Relaxed structures: amorphous As31Ga18Se51

A learned potential made each cell by melting and quenching, and DFT then relaxed it at 0 K.

A cell of the glass, with its volume free (As30Ga18Se50), relaxed in r2SCAN+rVV10:
98
Lattice="13.8467 0 0 0 13.8467 0 0 0 13.8467" pbc="T T T"
Se 1.668 5.365 0.209
As 13.617 3.74 0.382
Se 6.377 3.245 0.529
As 11.974 5.681 0.657
Se 5.146 7.205 0.777
Se 1.248 8.622 0.844
Ga 0.038 10.746 0.889
Se 8.626 0.961 1.126
As 10.696 2.197 1.06
Se 9.978 4.491 1.373
Se 11.625 9.945 1.381
Se 6.798 10.723 1.513
As 9.925 12.851 1.75
As 4.421 11.454 1.904
Se 4.871 13.803 1.886
Se 1.105 12.402 2.248
As 8.182 8.529 2.881
Se 1.539 1.829 3.063
As 7.974 12.097 3.094
As 11.26 2.105 3.432
As 7.023 2.236 3.35
Se 6.665 4.772 3.475
Ga 3.498 0.647 3.775
As 11.242 13.526 3.801
Se 3.063 4.984 3.901
Se 9.638 6.947 4.203
Se 9.209 10.281 4.163
Se 0.678 8.104 4.266
As 1.593 11.255 4.291
Se 4.317 8.558 4.366
As 9.137 2.456 4.709
Ga 1.283 3.483 4.717
Se 13.075 4.665 4.847
As 6.595 8.015 4.783
Ga 2.57 7.007 5.098
Se 5.337 1.751 5.19
Ga 4.928 4.151 5.181
As 7.869 5.862 5.324
Se 13.264 11.374 5.348
As 9.445 0.137 5.51
Se 2.915 12.951 5.491
Se 6.248 11.426 6.049
Ga 13.828 9.272 6.233
Se 13.006 0.803 6.466
As 7.478 9.444 6.699
Se 11.897 7.83 6.802
Se 2.19 2.673 6.882
Ga 13.438 5.814 6.895
As 10.575 3.528 7.063
As 4.312 10.568 7.203
As 10.859 1.034 7.44
Se 5.393 4.966 7.352
Se 1.886 6.61 7.422
Se 10.178 10.91 7.637
Ga 0.067 2.346 8.004
Ga 3.159 4.631 7.975
Se 5.564 8.658 7.98
Se 1.155 9.564 8.325
Se 8.694 3.791 8.456
Se 12.541 4.255 8.632
Se 7.584 13.693 8.599
As 1.419 13.009 8.71
As 11.105 8.968 8.864
Se 4.339 1.229 9.039
Se 9.302 7.412 9.051
As 13.563 11.295 9.22
Ga 9.228 12.087 9.525
Ga 8.295 1.855 9.829
Se 4.473 11.215 9.781
Se 0.431 1.001 10.033
Ga 5.637 13.371 10.103
Se 2.212 4.361 10.202
Ga 2.652 1.953 10.526
Se 6.299 3.231 10.797
Se 6.081 7.28 10.79
As 2.595 12.402 10.816
Se 7.893 10.59 11.037
Ga 8.334 8.151 11.132
Se 12.884 7.187 11.23
As 0.882 10.659 11.328
As 10.692 13.009 11.273
Se 10.005 1.443 11.402
Se 2.908 7.762 11.437
Se 12.922 3.477 11.995
As 11.446 5.468 12.082
Ga 3.291 4.581 12.386
Se 6.336 13.455 12.36
Ga 5.547 1.77 12.65
As 7.438 4.484 12.623
As 5.457 5.949 12.633
Ga 0.92 7.308 12.653
As 9.242 11.632 12.84
Se 13.668 12.179 12.816
Se 3.141 2.11 12.887
As 11.022 9.815 12.895
Se 9.484 7.928 13.224
Se 4.093 11.006 13.415
Ga 3.485 8.717 13.574

A cell of the glass, with its volume free (As32Ga18Se52), relaxed in r2SCAN+rVV10:
102
Lattice="14.1011 0 0 0 14.1011 0 0 0 14.1011" pbc="T T T"
As 9.371 0.24 0.006
Se 2.806 0.843 0.175
Ga 2.099 3.045 0.714
Ga 4.74 9.26 0.922
Se 13.257 9.336 0.928
Se 6.296 0.881 1.233
As 10.267 7.256 1.196
Se 2.889 7.802 1.218
As 12.784 6.992 1.347
Se 4.176 11.629 1.378
As 11.308 0.781 1.465
Ga 6.487 12.588 1.481
Se 0.114 3.179 2.002
As 8.463 3.488 2.099
As 4.097 1.039 2.225
Se 6.696 8.577 2.162
Se 3.942 3.522 2.341
Se 9.885 9.366 2.36
Se 11.25 12.648 2.391
Se 0.788 12.504 2.776
As 10.589 4.491 2.937
Se 8.459 5.416 3.508
Ga 3.024 7.296 3.504
Ga 2.951 11.643 3.482
Se 7.626 12.011 3.539
Ga 1.768 3.812 3.629
As 8.893 1.724 3.868
As 11.605 9.303 4.026
As 6.274 10.128 4.054
Se 1.116 6.073 4.174
Se 5.206 6.562 4.235
Se 2.44 9.514 4.601
Se 10.863 2.845 4.69
As 11.517 13.145 4.695
As 13.925 12.48 4.905
Se 5.648 1.341 5.056
Se 10.848 7.43 5.312
Se 4.13 12.604 5.317
As 10.396 11.002 5.418
As 7.4 2.902 5.46
Se 1.73 2.55 5.63
Se 7.613 9.166 5.817
As 0.025 10.221 6.02
Ga 3.93 2.233 6.448
As 1.467 13.748 6.511
As 5.019 6.472 6.594
Ga 3.46 10.691 6.552
Se 8.331 5.719 6.944
Se 2.673 6.728 6.985
Se 11.917 10.637 7.299
Se 7.219 12.915 7.257
Ga 11.638 8.143 7.449
Se 8.425 1.985 7.471
Se 5.102 4.059 7.612
Se 13.653 0.566 7.699
Se 1.348 11.431 7.705
Ga 6.798 10.652 7.756
Se 4.697 9.635 8.221
Se 3.373 0.663 8.298
Se 11.416 3.844 8.275
Se 13.573 7.174 8.39
As 9.039 4.026 8.583
As 7.907 7.341 8.644
Ga 3.263 5.136 8.715
Se 10.69 13.336 8.843
Ga 1.271 1.644 8.899
Se 1.213 4.062 9.39
Se 10.238 7.652 9.447
Ga 8.31 12.949 9.354
Ga 11.987 5.789 9.53
Se 7.941 10.589 10.069
Se 1.835 9.248 10.218
As 6.807 5.752 10.343
Se 4.432 6.527 10.43
As 11.096 0.326 10.872
As 9.255 1.966 10.896
As 13.68 9.648 10.971
Se 7.526 0.352 11.108
Se 4.557 12.562 11.121
Se 1.04 0.974 11.35
Se 4.575 2.747 11.289
Ga 2.255 3.119 11.416
As 14.041 12.015 11.573
Ga 3.19 10.699 11.656
Se 12.569 5.021 11.773
Ga 6.316 11.165 11.908
As 12.908 1.759 12.083
Ga 4.436 4.858 12.368
Se 9.451 5.91 12.425
As 7.295 7.026 12.426
As 10.231 12.734 12.403
Se 4.92 9.193 12.579
As 12.762 7.066 12.929
As 10.464 8.041 12.927
Se 2.06 4.827 13.124
As 0.608 8.897 13.104
Se 9.829 2.442 13.174
Se 1.532 11.424 13.337
As 12.405 12.211 13.417
Se 6.08 5.579 13.917
Se 7.708 11.414 13.862
As 13.255 0.327 14.079

A cell of the glass, with its volume free (As30Ga18Se50), relaxed in r2SCAN+rVV10:
98
Lattice="13.9095 0 0 0 13.9095 0 0 0 13.9095" pbc="T T T"
Ga 12.673 8.262 0.113
Ga 12.058 11.793 0.137
As 5.329 13.66 0.129
Se 9.675 0.982 0.164
Se 3.006 3.935 0.286
Ga 2.442 1.684 0.704
Se 9.496 5.161 1.088
Se 6.93 12.084 1.089
Se 8.471 8.751 1.207
As 1.931 8.516 1.406
Ga 1.457 5.198 1.549
As 0.47 0.797 1.814
As 6.54 7.521 1.801
As 5.725 3.007 2.089
Se 4.349 0.871 2.212
Se 13.304 4.401 2.368
Se 12.006 8.181 2.414
Se 11.724 12.108 2.489
As 7.591 5.374 2.599
Se 2.848 6.77 2.825
Se 7.548 1.503 2.862
As 1.828 13.044 2.943
Se 4.368 10.076 3.064
As 0.202 8.797 3.236
As 13.868 11.36 3.226
As 5.941 11.949 3.25
Ga 0.396 2.553 3.44
As 9.455 2.837 3.546
As 6.019 8.595 4.001
As 10.453 0.664 4.078
As 7.732 10.418 4.076
Se 2.295 2.94 4.846
As 8.561 5.531 4.927
Se 12.467 1.525 5.089
Se 11.895 5.493 5.344
As 1.551 13.661 5.386
As 8.745 1.736 5.628
Se 0.258 6.321 5.599
Se 0.001 11.739 5.556
Se 3.792 12.83 5.609
As 6.351 4.633 5.742
Se 8.769 7.738 5.776
As 4.675 6.483 6.279
Se 7.419 10.976 6.418
Ga 1.502 4.374 6.543
Se 12.207 9.114 6.681
As 5.33 9.8 6.728
Se 10.357 12.382 6.662
Ga 10.823 7.197 6.89
Se 2.318 9.106 6.986
Ga 11.807 0.281 7.184
Ga 11.641 4.048 7.329
Se 10.159 2.184 7.634
Ga 0.289 7.99 7.578
Ga 4.526 13.404 7.784
As 5.087 2.866 7.939
Se 3.433 5.107 7.897
As 6.136 7.706 7.942
Se 6.726 0.452 8.029
Se 7.038 4.283 8.004
Se 13.831 3.553 8.226
Ga 10.915 10.672 8.221
As 2.345 11.002 8.509
Se 13.595 0.028 8.681
Se 4.825 11.092 8.76
Se 10.763 5.786 8.875
Se 2.99 0.775 9.083
Se 9.084 9.609 9.35
Ga 13.127 5.445 9.761
Se 0.54 7.346 9.81
Se 4.657 7.676 9.838
Se 12.487 10.707 10.112
Se 9.974 13.854 10.142
As 6.751 1.226 10.302
As 4.465 2.221 10.288
Ga 12.19 13.099 10.403
Se 1.909 10.45 10.84
As 11.458 2.723 11.084
Ga 10.511 9.797 11.228
As 6.32 8.591 11.342
Se 9.347 3.819 11.392
Se 6.719 13.045 11.559
As 4.038 11.05 11.808
Se 13.065 4.382 11.881
Se 7.143 6.454 12.067
Ga 9.045 13.296 12.197
Se 11.055 7.621 12.28
Se 2.709 0.426 12.55
Se 13.02 13.652 12.668
Se 4.666 9.092 13.056
Se 9.835 11.194 13.16
As 11.871 1.768 13.356
Ga 8.955 7.112 13.454
Se 13.774 10.307 13.477
Ga 8.647 3.221 13.569
Se 6.285 3.127 13.665
Se 0.845 6.982 13.754
As 3.21 12.332 13.781

A cell of the glass, with its volume free (As32Ga18Se52), relaxed in r2SCAN+rVV10:
102
Lattice="14.0293 0 0 0 14.0293 0 0 0 14.0293" pbc="T T T"
As 12.738 9.483 0.113
As 10.27 1.161 0.168
As 0.793 13.287 0.179
Se 5.837 5.247 0.29
Se 7.831 11.983 0.341
As 10.148 12.622 0.36
Se 3.03 8.24 0.531
Se 4.35 11.643 0.518
Se 8.136 1.515 1.105
As 10.672 4.388 1.076
Ga 4.873 3.266 1.161
Se 2.478 3.973 1.659
As 4.42 13.782 1.723
Se 12.958 4.257 1.805
Se 2.105 0.429 1.9
Se 11.815 0.812 2.033
As 13.124 6.655 2.009
Se 6.614 8.72 2.028
Ga 4.377 9.709 1.968
Ga 2.766 6.336 2.107
As 9.676 6.472 2.15
Ga 6.202 6.275 2.408
As 10.862 12.683 2.75
As 1.598 11.192 3.077
Se 5.445 2.421 3.303
Se 8.085 5.343 3.54
Se 0.899 6.918 3.495
Se 13.48 10.333 3.733
As 11.432 6.922 3.84
As 8.639 13.446 3.775
Ga 3.638 3.833 3.898
Se 4.363 6.244 3.973
Se 9.57 10.237 3.967
Se 3.208 9.751 4.072
Ga 7.235 9.681 4.163
Se 9.154 1.594 4.507
As 11.153 4.564 4.494
Se 5.998 11.718 4.734
As 1.229 12.93 4.942
Se 13.11 1.866 5.548
Se 3.315 13.907 5.6
As 9.219 11.955 5.692
Se 2.356 3.39 5.833
As 0.113 9.433 5.863
Ga 10.898 1.02 6.028
Se 6.541 8.472 6.138
Se 11.453 12.741 6.075
As 12.895 4.1 6.197
As 9.497 4.946 6.307
As 9.719 7.378 6.409
Se 6.45 3.308 6.467
Se 1.079 11.448 6.811
Se 12.062 9.635 6.971
As 6.175 10.73 6.964
Ga 4.245 3.489 7.284
As 11.929 7.32 7.557
Se 3.903 5.975 7.737
As 3.834 10.161 7.726
Se 7.174 13.852 7.855
As 11.16 4.174 8.046
Ga 2.878 13.921 7.967
Se 10.213 1.966 8.222
Ga 7.57 2.133 8.224
As 8.725 8.022 8.62
Se 0.567 0.483 8.769
Se 7.518 5.874 8.897
Se 1.149 8.269 9.079
Se 3.941 1.879 9.158
Se 3.555 12.008 9.234
Se 0.696 4.504 9.338
Ga 5.351 6.897 9.429
Ga 2.34 6.288 9.577
Se 5.309 9.294 9.556
Se 10.846 7.597 9.708
Ga 1.669 2.311 9.901
Ga 7.631 13.161 10.047
Se 13.373 10.99 10.133
As 8.946 4.572 10.487
Se 8.961 11.226 10.514
As 7.127 2.862 10.583
Ga 0.281 13.087 10.801
As 1.018 9.593 11.106
Se 8.547 1.063 11.422
Se 4.035 6.262 11.437
Se 5.764 12.74 11.585
Ga 0.006 4.498 11.718
Se 12.481 0.285 11.806
Se 11.776 3.765 11.782
As 13.277 8.137 12.07
Ga 7.247 10.906 12.14
As 4.204 8.637 12.22
Se 1.511 2.617 12.334
Se 2.159 12.961 12.265
Se 8.727 5.566 12.624
Se 6.565 8.582 12.569
As 11.293 11.006 12.731
Se 0.734 6.424 12.925
As 11.124 5.692 13.049
Ga 7.062 0.202 13.312
As 13.682 1.373 13.538
Se 4.775 1.203 13.747
Se 10.372 9.094 13.858

A cell of the glass, with its volume free (As30Ga18Se50), relaxed in r2SCAN+rVV10:
98
Lattice="13.8341 0 0 0 13.8341 0 0 0 13.8341" pbc="T T T"
Se 5.08 7.418 0.103
Se 1.1 9.482 0.081
As 8.546 2.859 0.231
As 11.281 12.32 0.637
Ga 10.56 6.089 0.707
As 0.974 0.414 0.876
Ga 6.313 5.551 0.912
Se 4.849 11.051 0.912
As 5.186 1.242 1.08
Se 12.188 7.759 1.165
Ga 2.392 3.832 1.297
Se 7.465 0.989 1.428
Se 0.343 2.619 1.444
Se 11.059 0.683 1.471
As 2.703 9.881 1.748
Se 1.928 6.273 1.761
Se 8.4 6.357 1.949
Se 11.241 4.268 2.141
As 3.922 7.673 2.14
As 10.682 9.365 2.169
Ga 4.408 13.052 2.282
As 12.587 10.995 2.356
As 8.889 4.01 2.512
Se 8.531 11.79 2.486
As 4.143 2.867 2.756
Se 2.163 13.604 2.872
Se 5.663 4.652 3.093
Ga 9.934 13.511 3.358
Se 6.713 8.873 4.187
Se 11.964 12.329 4.298
Se 10.525 8.572 4.436
Ga 7.271 11.211 4.373
Se 12.495 2.141 4.592
Se 1.425 4.476 4.627
Se 5.402 12.801 4.622
Se 8.923 1.312 4.762
Se 0.809 8.245 4.776
As 4.553 9.002 5.193
As 3.476 3.3 5.263
Ga 10.76 10.622 5.561
Ga 1.985 6.576 5.946
Se 4.379 6.723 5.87
Se 11.933 5.606 6.149
Se 2.175 1.562 6.18
As 10.712 1.961 6.231
As 0.151 3.013 6.232
As 9.903 4.343 6.155
Se 1.704 11.926 6.162
Se 8.675 11.671 6.375
Ga 0.829 9.637 6.665
Ga 4.189 12.069 6.668
Se 8.227 7.561 7.013
As 6.756 4.744 7.424
Se 5.183 9.939 7.417
Se 12.303 9.887 7.411
Se 12.901 0.244 7.581
Ga 7.669 9.811 7.571
Se 1.476 5.554 8.091
Ga 12.861 5.461 8.334
As 0.992 12.829 8.351
As 8.978 4.571 8.479
Se 4.302 13.563 8.489
Se 8.052 0.761 8.604
Se 2.027 9.398 8.682
As 5.809 2.895 8.864
As 5.711 6.35 8.986
As 11.366 12.928 9.09
As 9.232 7.29 9.219
As 13.164 11.162 9.314
As 6.365 12.903 9.562
Se 12.212 3.652 9.722
Ga 1.255 7.421 9.702
Se 8.866 9.922 9.67
Se 12.639 7.383 9.917
As 8.039 2.703 10.012
Se 4.474 4.554 9.983
As 7.383 6.731 10.768
Se 5.059 10.109 10.809
As 11.358 0.195 11.337
Ga 12.012 5.449 11.305
Ga 7.177 9.186 11.349
Se 0.763 1.669 11.396
Se 2.794 6.983 11.442
As 1.437 4.02 11.495
Se 5.804 0.078 11.665
Se 9.168 13.202 11.807
Se 11.791 10.282 12.032
Se 2.246 12.294 12.005
Se 9.877 5.551 12.3
Ga 4.583 11.862 12.327
As 12.804 12.381 12.558
As 2.548 0.733 12.726
Ga 9.663 11.094 12.837
Se 3.331 3.679 12.933
Se 6.633 3.885 13.092
Se 13.657 5.162 13.087
Ga 1.388 7.125 13.344
Se 8.057 9.54 13.519

A cell of the glass, with its volume free (As32Ga18Se52), relaxed in r2SCAN+rVV10:
102
Lattice="14.0348 0 0 0 14.0348 0 0 0 14.0348" pbc="T T T"
Se 0.078 8.585 0.299
Se 2.769 2.156 0.521
Ga 5.487 6.741 0.626
Se 13.037 1.536 0.732
Ga 10.889 2.686 0.941
Ga 0.648 3.352 0.925
Se 4.208 12.474 1.082
Ga 2.294 13.879 1.177
Se 9.357 0.895 1.397
As 3.446 9.367 1.402
Se 9.398 9.3 1.455
As 7.807 3.802 1.601
Ga 7.136 9.84 1.901
As 6.095 2.028 2.046
Se 7.187 6.094 2.118
Se 3.388 6.984 2.083
Ga 0.091 11.667 2.093
Se 11.833 12.299 2.219
As 1.005 9.471 2.294
As 4.059 3.422 2.464
Se 10.846 4.552 2.487
Se 7.288 12.094 2.678
Ga 12.976 0.413 2.938
Se 0.626 4.667 2.867
Ga 10.561 10.311 3.266
As 5.087 12.647 3.329
Se 1.185 13.484 3.317
Se 11.921 8.169 3.396
As 9.223 1.226 3.799
As 8.906 3.659 3.84
Ga 12.707 3.951 4.017
Se 6.106 8.937 4.035
Se 3.106 2.043 4.164
As 4.2 10.464 4.191
Se 6.776 1.589 4.303
As 0.129 8.362 4.344
Ga 4.429 7.071 4.362
Se 12.198 1.691 4.707
Se 5.434 4.934 4.738
Se 8.873 6.806 5.3
Se 14.028 10.531 5.347
Se 9.702 10.956 5.329
Ga 11.214 7.065 5.519
Ga 3.801 3.599 5.822
Se 12.597 5.244 6.014
Se 3.072 7.993 6.131
Ga 11.845 10.725 6.337
As 4.951 10.568 6.559
Se 5.989 12.798 6.647
As 3.866 13.94 6.646
Se 2.05 4.672 7.109
As 6.661 7.453 7.428
Se 11.981 12.888 7.385
Se 7.53 3.877 7.538
Se 11.866 8.499 7.514
Se 2.762 10.986 7.548
As 8.645 6.01 7.555
Se 0.321 1.604 7.681
Se 4.546 2.019 7.651
Se 10.629 2.025 7.831
As 0.235 13.18 8.045
Ga 3.145 6.641 8.178
As 8.004 9.465 8.186
Ga 2.343 2.738 8.578
As 3.121 12.977 8.783
Ga 12.537 2.525 9.18
As 10.063 8.367 9.177
As 9.011 3.043 9.251
Se 5.312 6.705 9.26
Se 8.94 13.358 9.31
As 7.397 1.12 9.739
Se 12.961 4.866 9.726
As 5.309 12.438 9.809
Se 1.741 7.179 10.04
Se 4.834 10.067 10.048
Se 11.016 10.449 10.011
As 7.122 9.56 10.517
As 0.32 13.056 10.581
Se 0.68 10.644 10.708
As 11.913 13.395 10.652
Ga 1.219 4.991 10.829
Se 2.598 3.065 10.856
As 8.021 11.885 11.001
Se 12.679 1.531 11.333
As 5.99 4.546 11.43
Se 7.923 6.045 11.492
Se 4.733 13.623 11.82
As 8.12 1.217 12.114
Ga 12.285 5.136 12.075
As 9.959 10.731 12.149
As 2.293 11.122 12.421
Se 11.106 7.16 12.579
Se 10.472 3.621 12.721
Se 11.262 12.588 12.848
As 6.875 13.195 12.815
Se 6.37 2.663 12.95
Se 4.399 5.418 13.015
Se 0.401 5.13 13.194
As 2.259 8.77 13.285
As 9.343 5.757 13.437
Se 0.742 12.528 13.821
Se 5.828 9.083 14.02
